Relaxed point defects in SbAs3Se6 (P21/m)

Each is one defect in a periodic cell, named by the atoms that it adds and removes. Nearby atoms may have rearranged, and its site needn't be the most stable one. Unless it was free, the lattice is the bulk crystal's, which may come from another functional.

Ge in place of one As atom (As17GeSb6Se36, charge +1), relaxed in r2SCAN+rVV10:
60
Lattice="0 -11.426 0 -11.6417 0 0.0187 3.5917 0 -11.5815" pbc="T T T"
Se 1.962 -4.779 -11.562
Se -6.331 -6.672 -11.543
Se -6.34 -2.845 -11.548
As -0.802 -8.575 -11.036
As -0.818 -4.77 -11.011
As -0.804 -0.961 -11.025
Se -3.271 -8.58 -10.363
Se -3.262 -0.96 -10.356
Se -3.279 -4.771 -10.348
As 2.139 -10.491 -9.996
As 2.105 -6.683 -9.926
As 2.098 -2.872 -9.927
Se -0.122 -10.487 -9.178
Se -0.182 -6.683 -9.146
Se -0.188 -2.858 -9.149
Se -6.201 -10.47 -8.091
Se -6.238 -6.683 -7.973
Se -6.207 -2.842 -8.003
Se -9.25 -8.592 -7.259
As -4.63 -8.599 -7.291
Se -9.236 -0.99 -7.288
As -4.602 -0.962 -7.295
Se -9.201 -4.783 -7.192
As -4.625 -4.78 -7.19
Se -2.513 -10.474 -6.834
Se -2.577 -6.658 -6.502
Se -2.598 -2.868 -6.511
Sb -7.942 -10.508 -5.961
Sb -7.966 -6.709 -5.875
Sb -7.935 -2.856 -5.896
Sb -0.26 -8.552 -5.566
Sb -0.259 -0.905 -5.563
Sb -0.324 -4.736 -5.534
Se -5.322 -8.703 -4.945
Se -5.465 -4.744 -4.933
Se -5.306 -0.803 -4.942
Ge -3.397 -10.47 -4.637
Se 1.145 -10.447 -4.266
As -3.473 -6.656 -4.262
As -3.493 -2.863 -4.264
Se 1.035 -6.666 -4.201
Se 1.056 -2.812 -4.224
Se -2.009 -8.726 -3.471
Se -1.993 -0.778 -3.475
Se -1.895 -4.748 -3.387
Se -7.847 -8.571 -2.461
Se -7.874 -4.758 -2.455
Se -7.843 -0.958 -2.469
As -10.118 -8.566 -1.623
As -10.129 -4.753 -1.596
As -10.113 -0.947 -1.632
Se -4.729 -10.47 -1.291
Se -4.724 -6.661 -1.257
Se -4.732 -2.869 -1.259
As -7.188 -10.474 -0.618
As -7.207 -6.668 -0.586
As -7.205 -2.864 -0.586
Se -9.935 -10.473 0.01
Se -1.628 -8.551 -0.027
Se -1.618 -1.002 -0.02

Ge in place of one As atom (As17GeSb6Se36, atomic moments summing to 0.7 μB), relaxed in r2SCAN+rVV10:
60
Lattice="0 -11.426 0 -11.6417 0 0.0187 3.5917 0 -11.5815" pbc="T T T"
Se 1.938 -8.574 -11.529
Se 1.928 -4.775 -11.523
Se 1.941 -0.98 -11.524
As -0.818 -8.566 -10.98
As -0.827 -4.766 -10.979
As -0.822 -0.96 -10.971
Se -3.303 -8.571 -10.346
Se -3.313 -4.764 -10.343
Se -3.299 -0.952 -10.339
As 2.081 -10.497 -9.878
As 2.069 -6.688 -9.877
As 2.068 -2.874 -9.874
Se -0.2 -10.489 -9.1
Se -0.226 -6.696 -9.101
Se -0.227 -2.858 -9.101
Se -6.15 -10.486 -8.132
Se -6.19 -6.655 -8.128
Se -6.174 -2.875 -8.146
Se -9.196 -8.599 -7.299
As -4.556 -8.62 -7.251
Se -9.207 -4.794 -7.268
As -4.644 -4.78 -7.288
Se -9.207 -0.982 -7.318
As -4.539 -0.931 -7.258
Se -2.619 -10.48 -6.628
Se -2.571 -6.679 -6.513
Se -2.561 -2.853 -6.514
Sb -7.83 -10.511 -6.027
Sb -7.805 -6.704 -6.006
Sb -7.799 -2.876 -6.032
Sb -0.208 -4.726 -5.564
Sb -0.255 -8.547 -5.538
Sb -0.263 -0.904 -5.54
Se -5.478 -8.596 -5.015
Se -5.514 -4.754 -5.046
Se -5.456 -0.922 -5.009
Ge -3.51 -10.471 -4.327
As -3.426 -6.648 -4.273
Se 1.122 -6.649 -4.256
As -3.434 -2.849 -4.277
Se 1.127 -2.812 -4.269
Se 1.137 -10.444 -4.25
Se -1.916 -8.574 -3.421
Se -1.867 -4.754 -3.426
Se -1.916 -0.929 -3.417
Se -7.824 -8.565 -2.468
Se -7.83 -4.749 -2.468
Se -7.824 -0.944 -2.473
As -10.114 -8.563 -1.685
As -10.114 -4.747 -1.684
As -10.111 -0.934 -1.691
Se -4.732 -10.476 -1.257
Se -4.735 -6.666 -1.217
Se -4.738 -2.868 -1.216
As -7.203 -10.471 -0.609
As -7.222 -6.668 -0.583
As -7.221 -2.859 -0.582
Se -9.971 -10.467 -0.04
Se -9.975 -6.66 -0.035
Se -9.982 -2.847 -0.038

Ge in place of one As atom (As47GeSb16Se96, charge -1), relaxed in r2SCAN+rVV10:
160
Lattice="0 15.2346 0 -8.0501 7.6173 -11.5628 -15.2334 7.6173 11.6001" pbc="T T T"
As -9.582 8.581 -9.836
As -9.572 12.39 -9.82
As -9.597 16.203 -9.83
As -9.573 20.009 -9.819
Se -6.179 8.58 -8.108
Se -6.181 12.389 -8.116
Se -6.18 16.199 -8.124
Se -6.182 20.007 -8.115
Se -9.179 10.469 -7.268
Se -9.183 14.285 -7.29
Se -9.183 18.099 -7.287
Se -9.18 21.915 -7.268
Se -14.237 12.376 -6.523
Se -14.25 16.188 -6.528
Se -14.238 19.999 -6.522
Se -14.237 23.805 -6.516
Sb -7.82 8.577 -5.966
Sb -7.831 12.385 -5.981
Sb -7.83 16.194 -5.992
Sb -7.833 20.006 -5.978
Sb -11.861 10.467 -5.56
Sb -11.87 14.278 -5.583
Sb -11.869 18.079 -5.583
Sb -11.865 21.894 -5.558
Se -5.46 6.664 -5.026
Se -5.461 10.477 -5.026
Se -5.461 14.285 -5.036
Se -5.462 18.091 -5.035
As -3.468 4.757 -4.271
Se -10.509 8.566 -4.256
As -3.462 8.564 -4.251
As -15.1 12.372 -4.279
Se -10.521 12.389 -4.278
As -3.468 12.373 -4.27
As -15.105 16.179 -4.283
Se -10.515 16.183 -4.287
As -3.468 16.183 -4.273
As -15.1 19.987 -4.278
Se -10.523 19.976 -4.279
As -15.099 23.798 -4.273
Se -13.519 10.465 -3.433
Se -13.519 14.274 -3.447
Se -13.519 18.077 -3.446
Se -13.52 21.888 -3.431
Se -7.879 6.606 -2.532
Se -7.874 10.521 -2.528
Se -19.465 14.278 -2.469
Se -7.835 14.299 -2.5
Se -19.464 18.086 -2.468
Se -7.835 18.064 -2.501
Se -19.468 21.893 -2.468
Se -19.467 25.705 -2.468
As -10.128 10.479 -1.721
As -10.106 14.278 -1.714
As -10.105 18.072 -1.715
As -10.13 21.869 -1.718
Se -4.742 4.786 -1.223
Se -4.655 8.581 -1.208
Se -16.379 12.385 -1.2
Se -4.744 12.368 -1.222
Se -16.379 16.193 -1.201
Se -4.737 16.197 -1.228
Se -16.38 20.002 -1.199
Se -16.373 23.81 -1.197
Ge -7.278 8.561 -0.65
As -7.219 12.341 -0.595
As -18.853 16.18 -0.586
As -7.198 16.18 -0.624
As -18.853 19.99 -0.584
As -7.217 20.016 -0.593
As -18.853 23.797 -0.584
As -18.853 27.606 -0.584
Se -10.036 8.551 -0.093
Se -9.99 12.375 -0.071
Se -21.627 16.171 -0.063
Se -9.985 16.169 -0.074
Se -21.628 19.977 -0.061
Se -9.987 19.962 -0.069
Se -21.621 23.788 -0.061
Se -21.627 27.598 -0.061
Se -1.641 2.875 0.093
Se -1.635 6.684 0.105
Se -13.294 10.498 0.11
Se -1.637 10.495 0.101
Se -13.299 14.299 0.114
Se -1.639 14.301 0.093
Se -13.299 18.109 0.113
Se -13.297 21.909 0.111
As -4.435 2.884 0.621
As -4.459 6.714 0.587
As -4.457 10.442 0.589
As -16.066 10.481 0.636
As -16.074 14.289 0.636
As -4.437 14.273 0.621
As -16.074 18.099 0.636
As -16.067 21.907 0.637
Se -6.902 6.611 1.24
Se -6.903 10.512 1.239
Se -6.896 14.278 1.228
Se -6.897 18.081 1.228
Se -18.545 25.701 1.25
Se -18.548 14.277 1.251
Se -18.548 18.085 1.252
Se -18.546 21.896 1.25
As -13.157 8.582 1.744
As -13.174 12.392 1.758
As -13.172 16.199 1.755
As -13.174 20.004 1.758
Se -3.793 4.748 2.512
Se -3.836 8.575 2.506
Se -15.463 12.386 2.521
Se -3.795 12.408 2.511
Se -15.461 16.193 2.52
Se -3.816 16.194 2.492
Se -15.463 19.999 2.521
Se -15.445 23.81 2.515
Se -9.763 8.579 3.417
Se -9.764 12.39 3.422
Se -9.764 16.196 3.426
Se -9.765 20.003 3.425
As -8.172 6.67 4.271
Se -12.783 10.476 4.287
As -8.174 10.482 4.273
As -19.831 14.291 4.331
Se -12.787 14.287 4.286
As -8.175 14.289 4.28
As -19.831 18.098 4.332
Se -12.788 18.092 4.289
As -8.177 18.098 4.279
As -19.833 21.908 4.32
Se -12.783 21.904 4.285
As -19.834 25.718 4.322
Se -17.82 12.379 5.091
Se -17.824 16.189 5.101
Se -17.82 19.998 5.092
Se -17.82 23.806 5.087
Sb -11.383 8.575 5.544
Sb -11.394 12.385 5.546
Sb -11.395 20.001 5.547
Sb -11.395 16.192 5.551
Sb -15.479 10.468 6.062
Sb -15.487 14.277 6.059
Sb -15.486 18.089 6.062
Sb -15.482 21.897 6.058
Se -9.061 6.662 6.511
Se -9.062 10.476 6.514
Se -9.06 14.283 6.519
Se -9.061 18.089 6.517
Se -14.093 8.567 7.326
Se -14.097 12.376 7.325
Se -14.101 16.185 7.327
Se -14.097 19.995 7.325
Se -17.117 10.466 8.185
Se -17.113 14.275 8.19
Se -17.113 18.083 8.191
Se -17.116 21.891 8.182
As -13.702 10.464 9.859
As -13.705 14.271 9.862
As -13.704 18.081 9.862
As -13.703 21.888 9.859

One Sb vacancy (As18Sb5Se36), relaxed in r2SCAN+rVV10:
59
Lattice="0 -11.426 0 -11.6417 0 0.0187 15.2334 -11.426 -11.6001" pbc="T T T"
Se 13.625 -12.357 -11.373
As 11.01 -16.216 -11.092
As 10.757 -19.992 -11.003
As 10.764 -12.416 -11.04
Se 8.293 -16.207 -10.379
Se 8.341 -12.452 -10.371
Se 8.351 -19.946 -10.329
As 2.146 -18.156 -10.03
As 1.99 -10.405 -9.865
As 2.053 -14.026 -9.502
Se 11.517 -18.19 -9.177
Se 11.331 -14.376 -9.17
Se 11.307 -10.479 -9.166
Se 5.526 -14.081 -8.212
Se 5.482 -18.03 -8.112
Se 4.665 -9.977 -7.787
Se 2.241 -12.515 -7.546
Se 2.732 -8.636 -7.366
As 6.641 -8.62 -7.366
As 7.146 -16.288 -7.25
Se 2.589 -16.201 -7.278
As 7.165 -12.554 -7.212
Se -2.669 -14.204 -6.558
Se -2.663 -6.61 -6.599
Se -2.366 -10.433 -6.451
Sb 3.828 -14.151 -6.155
Sb 3.837 -6.671 -5.887
Sb -0.313 -8.651 -5.562
Sb -0.051 -16.14 -5.493
Sb -0.217 -12.367 -5.51
Se 6.134 -16.102 -5.086
Se 6.279 -12.214 -5.032
Se 6.272 -8.515 -4.979
Se 1.224 -10.47 -4.431
As -3.536 -6.757 -4.352
As -3.458 -10.55 -4.31
Se 1.267 -6.654 -4.318
As -3.385 -14.273 -4.208
Se 1.311 -14.237 -4.236
Se -1.81 -4.611 -3.489
Se -1.857 -12.379 -3.366
Se -1.814 -8.37 -3.448
Se -7.795 -4.804 -2.477
Se -7.849 -12.316 -2.446
Se -7.868 -8.621 -2.435
As 1.545 -4.796 -1.804
As 1.52 -12.383 -1.689
As 1.497 -8.627 -1.671
Se -4.791 -10.564 -1.28
Se -4.79 -6.74 -1.294
Se -4.687 -2.933 -1.242
As -7.231 -10.528 -0.648
As -7.198 -6.684 -0.553
As -7.215 -2.978 -0.523
Se -10.013 -6.682 -0.087
Se -1.747 -4.951 -0.058
Se -9.954 -2.92 -0.094
Se -9.969 -10.5 0.015
Se -1.704 -8.67 -0.028

One interstitial H atom (As18HSb6Se36, charge +1), loosely relaxed in r2SCAN+rVV10:
61
Lattice="0 -11.426 0 -11.6417 0 0.0187 3.5917 0 -11.5815" pbc="T T T"
Se 1.941 -8.602 -11.519
Se 1.905 -4.776 -11.483
Se 1.922 -0.964 -11.48
As -0.934 -8.531 -11.215
As -0.957 -1.057 -11.136
As -0.892 -4.76 -10.948
Se -3.355 -8.575 -10.416
Se -3.384 -4.774 -10.361
Se -3.383 -0.983 -10.398
As 2.178 -10.488 -9.894
As 2.04 -6.697 -9.847
As 2.02 -2.888 -9.82
Se -0.264 -6.693 -9.112
Se -0.306 -2.881 -9.123
Se -0.125 -10.559 -8.931
H -0.085 -9.058 -8.705
Se -6.167 -10.52 -8.136
Se -6.176 -6.693 -8.137
Se -6.181 -2.909 -8.138
Se -9.177 -8.625 -7.27
As -4.6 -8.62 -7.279
Se -9.225 -4.829 -7.299
As -4.607 -4.81 -7.271
Se -9.199 -1.025 -7.282
As -4.602 -1.011 -7.269
Se -2.585 -10.511 -6.541
Se -2.571 -6.703 -6.526
Se -2.572 -2.886 -6.507
Sb -7.798 -10.546 -6.006
Sb -7.81 -6.721 -6.011
Sb -7.834 -2.933 -6.023
Sb -0.246 -8.554 -5.488
Sb -0.248 -4.753 -5.542
Sb -0.244 -0.943 -5.517
Se -5.491 -8.597 -5.047
Se -5.469 -4.79 -5.029
Se -5.488 -0.989 -5.037
As -3.461 -10.49 -4.3
As -3.466 -6.669 -4.302
As -3.451 -2.872 -4.278
Se 1.144 -10.469 -4.24
Se 1.136 -6.649 -4.242
Se 1.131 -2.856 -4.25
Se -1.912 -8.598 -3.404
Se -1.896 -4.785 -3.412
Se -1.901 -0.965 -3.404
Se -7.905 -8.571 -2.49
Se -7.884 -4.764 -2.496
Se -7.905 -0.959 -2.493
As -10.198 -8.569 -1.703
As -10.177 -4.76 -1.723
As -10.193 -0.944 -1.712
Se -4.82 -10.492 -1.324
Se -4.784 -6.69 -1.268
Se -4.766 -2.854 -1.231
As -7.317 -10.485 -0.661
As -7.34 -6.67 -0.611
As -7.353 -2.882 -0.595
Se -10.002 -10.478 -0.051
Se -9.994 -6.666 -0.054
Se -9.986 -2.867 -0.055

One interstitial H atom (As18HSb6Se36, charge -1), loosely relaxed in r2SCAN+rVV10:
61
Lattice="0 -11.426 0 -11.6417 0 0.0187 3.5917 0 -11.5815" pbc="T T T"
Se 1.83 -0.975 -11.573
Se -6.537 -9.891 -11.484
Se -6.526 -3.457 -11.459
H -6.066 -0.955 -11.028
As -0.879 -8.6 -10.926
As -0.888 -4.766 -10.908
As -0.951 -0.968 -10.902
Se -3.324 -8.504 -10.211
Se -3.324 -4.853 -10.202
Se -3.323 -0.961 -10.123
As 2.047 -10.487 -9.952
As 2.058 -6.693 -10.019
As 2.045 -2.905 -9.956
Se -0.191 -10.47 -9.058
Se -0.147 -6.685 -9.076
Se -0.197 -2.903 -9.056
Se -6.138 -6.658 -8.256
Se -6.152 -10.528 -8.185
Se -6.15 -2.784 -8.188
Se -9.139 -8.605 -7.394
Se -9.139 -4.773 -7.381
Se -9.199 -0.979 -7.391
As -4.579 -8.566 -7.319
As -4.577 -4.766 -7.316
As -4.584 -0.948 -7.26
Se -2.604 -10.441 -6.584
Se -2.651 -6.65 -6.623
Se -2.614 -2.859 -6.571
Sb -7.785 -10.499 -6.086
Sb -7.707 -6.689 -6.106
Sb -7.77 -2.885 -6.076
Sb -0.108 -0.907 -5.762
Sb -0.08 -8.541 -5.735
Sb -0.105 -4.686 -5.705
Se -5.534 -8.574 -5.095
Se -5.548 -4.743 -5.094
Se -5.469 -0.935 -4.977
Se 1.129 -10.455 -4.371
Se 1.213 -6.614 -4.44
Se 1.133 -2.776 -4.365
As -3.395 -10.439 -4.327
As -3.366 -6.625 -4.332
As -3.409 -2.781 -4.316
Se -1.799 -8.5 -3.566
Se -1.825 -0.922 -3.553
Se -1.804 -4.775 -3.55
Se -7.757 -8.623 -2.38
Se -7.763 -4.71 -2.383
Se -8.159 -0.966 -2.089
As -10.175 -8.533 -1.832
As -10.173 -4.8 -1.817
Se -4.822 -6.682 -1.169
Se -4.903 -10.501 -1.137
Se -4.9 -2.857 -1.133
As -10.296 -0.966 -0.824
As -7.244 -6.683 -0.49
As -7.381 -10.414 -0.421
As -7.375 -2.942 -0.428
Se -10.183 -6.676 -0.281
Se -1.815 -8.602 -0.057
Se -1.816 -4.771 -0.055

One interstitial H atom (As18HSb6Se36, atomic moments summing to 0.7 μB), relaxed in r2SCAN+rVV10:
61
Lattice="0 -11.426 0 -11.6417 0 0.0187 3.5917 0 -11.5815" pbc="T T T"
Se 1.809 -0.973 -11.566
Se -6.514 -9.899 -11.472
Se -6.474 -3.464 -11.439
H -5.976 -0.958 -11.048
As -0.877 -8.593 -10.92
As -0.867 -4.762 -10.922
As -0.938 -0.969 -10.913
Se -3.322 -8.526 -10.209
Se -3.309 -4.841 -10.208
Se -3.333 -0.97 -10.122
As 2.056 -6.696 -9.992
As 2.049 -10.497 -9.929
As 2.054 -2.904 -9.936
Se -0.209 -10.478 -9.065
Se -0.173 -6.688 -9.079
Se -0.206 -2.901 -9.066
Se -6.152 -6.658 -8.266
Se -6.166 -10.535 -8.192
Se -6.161 -2.782 -8.19
Se -9.145 -8.607 -7.412
Se -9.149 -4.769 -7.403
Se -9.203 -0.975 -7.413
As -4.592 -8.565 -7.323
As -4.591 -4.762 -7.318
As -4.593 -0.945 -7.261
Se -2.612 -10.441 -6.582
Se -2.666 -6.657 -6.624
Se -2.615 -2.861 -6.573
Sb -7.789 -10.5 -6.089
Sb -7.713 -6.686 -6.116
Sb -7.78 -2.875 -6.085
Sb -0.122 -0.904 -5.755
Sb -0.083 -8.534 -5.715
Sb -0.112 -4.691 -5.688
Se -5.553 -8.564 -5.107
Se -5.563 -4.74 -5.105
Se -5.479 -0.928 -4.985
Se 1.139 -10.459 -4.361
Se 1.237 -6.613 -4.426
Se 1.143 -2.769 -4.354
As -3.41 -10.435 -4.325
As -3.376 -6.627 -4.333
As -3.419 -2.788 -4.323
Se -1.808 -8.494 -3.556
Se -1.834 -0.918 -3.559
Se -1.816 -4.774 -3.545
Se -7.791 -8.633 -2.383
Se -7.779 -4.706 -2.383
Se -8.151 -0.965 -2.111
As -10.183 -8.533 -1.824
As -10.172 -4.798 -1.817
Se -4.82 -6.683 -1.167
Se -4.9 -10.501 -1.14
Se -4.884 -2.856 -1.138
As -10.259 -0.982 -0.834
As -7.24 -6.674 -0.491
As -7.36 -10.419 -0.426
As -7.347 -2.942 -0.428
Se -10.182 -6.669 -0.28
Se -1.811 -8.601 -0.03
Se -1.8 -4.765 -0.035
